Relaxed surfaces of HfZrC2 (P4/mmm)

Miller indices refer to the conventional cell with roughly a = 3.3 Å, c = 4.7 Å. A slab's termination, or an adsorbate's site, needn't be the most stable one. Unless it was free, the lattice is the bulk crystal's, which may come from another functional.

A (110) slab with O added as an adsorbate (16 C, 8 Hf, 1 O and 8 Zr atoms), relaxed in RPBE with the first 16 atoms held:
33
Lattice="4.7053 4.7053 0 -4.7053 4.7053 0 0 0 22.0579" pbc="T T F"
C -2.353 4.705 6.237
C 2.353 4.705 6.237
Zr -2.353 2.353 6.32
C 0 2.353 6.266
Zr 2.353 2.353 6.32
C 0 7.058 6.266
Hf 0 0 6.362
Hf 0 4.705 6.362
C 0 0 8.599
C -2.353 2.353 8.593
Hf 0 2.353 8.618
C 2.353 2.353 8.593
Zr -2.353 4.705 8.624
C 0 4.705 8.599
Zr 2.353 4.705 8.624
Hf 0 7.058 8.618
Hf -0.001 0 10.935
Zr -2.366 2.366 10.912
Hf -0.007 4.712 10.944
Zr -2.334 7.043 10.947
C 0.001 2.349 10.965
C -2.36 4.703 10.961
C 2.354 4.706 10.973
C 0.001 7.065 10.956
Hf -0.064 2.362 13.171
C 0.046 4.644 13.231
Zr 2.339 4.768 13.216
Hf 0.011 7.069 13.235
Zr -2.362 4.702 13.277
C 2.327 7.071 13.319
C 0.007 9.398 13.288
C 2.297 2.378 13.383
O -1.73 6.515 14.49

A (110) slab with O added as an adsorbate (16 C, 8 Hf, 1 O and 8 Zr atoms), relaxed in RPBE with the first 16 atoms held:
33
Lattice="4.7053 4.7053 0 -4.7053 4.7053 0 0 0 22.0579" pbc="T T F"
C -2.353 4.705 6.237
C 2.353 4.705 6.237
Zr -2.353 2.353 6.32
C 0 2.353 6.266
Zr 2.353 2.353 6.32
C 0 7.058 6.266
Hf 0 0 6.362
Hf 0 4.705 6.362
C 0 0 8.599
C -2.353 2.353 8.593
Hf 0 2.353 8.618
C 2.353 2.353 8.593
Zr -2.353 4.705 8.624
C 0 4.705 8.599
Zr 2.353 4.705 8.624
Hf 0 7.058 8.618
Hf 0.006 0.005 10.937
Zr -2.338 2.353 10.913
Hf 0.006 4.7 10.937
C -0.003 2.353 10.951
Zr 2.332 2.353 10.972
C -2.35 4.697 10.973
C 2.356 4.714 10.973
C 0.003 7.058 10.966
Hf -0.014 2.353 13.231
Zr -2.349 4.673 13.249
Zr 2.357 4.738 13.249
Hf 0.074 7.058 13.16
C -2.318 2.353 13.299
C -0.017 4.731 13.276
C -2.297 7.058 13.267
C -0.017 9.385 13.276
O 1.772 2.353 14.511

A (001) slab (4 C, 2 Hf and 2 Zr atoms), relaxed in RPBE with the first 4 atoms held:
8
Lattice="3.3271 0 0 0 3.3271 0 0 0 22.058" pbc="T T F"
C 1.664 1.664 6.231
Hf 0 0 6.341
C 0 0 8.603
Zr 1.664 1.664 8.603
Hf 0 0 10.928
C 1.664 1.664 10.952
Zr 1.664 1.664 13.211
C 0 0 13.286

A (001) slab with O added as an adsorbate (16 C, 8 Hf, 1 O and 8 Zr atoms), relaxed in RPBE with the first 16 atoms held:
33
Lattice="6.6543 0 0 0 6.6543 0 0 0 22.058" pbc="T T F"
C 1.664 1.664 6.231
C 4.991 1.664 6.231
C 1.664 4.991 6.231
C 4.991 4.991 6.231
Hf 0 0 6.341
Hf 3.327 0 6.341
Hf 0 3.327 6.341
Hf 3.327 3.327 6.341
C 0 0 8.603
C 3.327 0 8.603
Zr 1.664 1.664 8.603
Zr 4.991 1.664 8.603
C 0 3.327 8.603
C 3.327 3.327 8.603
Zr 1.664 4.991 8.603
Zr 4.991 4.991 8.603
Hf 0 0.025 10.947
Hf 3.327 0 10.926
C 1.67 1.659 10.949
C 4.984 1.659 10.949
Hf 0 3.317 10.933
Hf 3.327 3.305 10.91
C 1.665 4.991 10.962
C 4.99 4.991 10.962
C 0 3.398 13.232
Zr 1.701 4.936 13.188
Zr 4.953 4.936 13.188
C 3.327 0.015 13.28
Zr 1.671 1.657 13.25
Zr 4.984 1.657 13.25
C 3.327 3.298 13.281
C 0 6.61 13.31
O 0 0.757 14.475

A (001) slab with O added as an adsorbate (16 C, 8 Hf, 1 O and 8 Zr atoms), relaxed in RPBE with the first 16 atoms held:
33
Lattice="6.6543 0 0 0 6.6543 0 0 0 22.058" pbc="T T F"
C 0 0 6.257
C 3.327 0 6.257
Zr 1.664 1.664 6.333
Zr 4.991 1.664 6.333
C 0 3.327 6.257
C 3.327 3.327 6.257
Zr 1.664 4.991 6.333
Zr 4.991 4.991 6.333
Hf 0 0 8.603
Hf 3.327 0 8.603
C 1.664 1.664 8.603
C 4.991 1.664 8.603
Hf 0 3.327 8.603
Hf 3.327 3.327 8.603
C 1.664 4.991 8.603
C 4.991 4.991 8.603
Zr 1.647 1.664 10.905
Zr 4.988 1.664 10.924
Zr 1.655 4.991 10.939
Zr 5.013 4.991 10.941
C 3.33 0.002 10.964
C 6.651 0.008 10.953
C 3.33 3.325 10.964
C 6.651 3.319 10.953
Hf 0.002 0.018 13.242
Hf 3.277 0.038 13.184
Hf 0.002 3.309 13.242
Hf 3.277 3.289 13.184
C 1.749 4.991 13.248
C 1.641 1.664 13.318
C 5.009 1.664 13.313
C 4.938 4.991 13.384
O 5.853 4.991 14.475

A (001) slab with O added as an adsorbate (16 C, 8 Hf, 1 O and 8 Zr atoms), relaxed in RPBE with the first 16 atoms held:
33
Lattice="6.6543 0 0 0 6.6543 0 0 0 22.058" pbc="T T F"
C 0 0 6.257
C 3.327 0 6.257
Zr 1.664 1.664 6.333
Zr 4.991 1.664 6.333
C 0 3.327 6.257
C 3.327 3.327 6.257
Zr 1.664 4.991 6.333
Zr 4.991 4.991 6.333
Hf 0 0 8.603
Hf 3.327 0 8.603
C 1.664 1.664 8.603
C 4.991 1.664 8.603
Hf 0 3.327 8.603
Hf 3.327 3.327 8.603
C 1.664 4.991 8.603
C 4.991 4.991 8.603
Zr 4.991 1.664 10.922
Zr 1.664 4.991 10.922
Zr 4.991 4.991 10.908
Zr 1.664 1.664 10.998
C 3.337 3.337 10.961
C 6.645 3.337 10.961
C 3.337 6.645 10.961
C 6.645 6.645 10.961
C 1.664 1.664 13.167
Hf 3.36 3.36 13.209
Hf 6.621 3.36 13.209
Hf 3.36 6.621 13.209
Hf 6.621 6.621 13.209
C 4.991 1.664 13.327
C 1.664 4.991 13.327
C 4.991 4.991 13.268
O 1.664 1.664 14.529
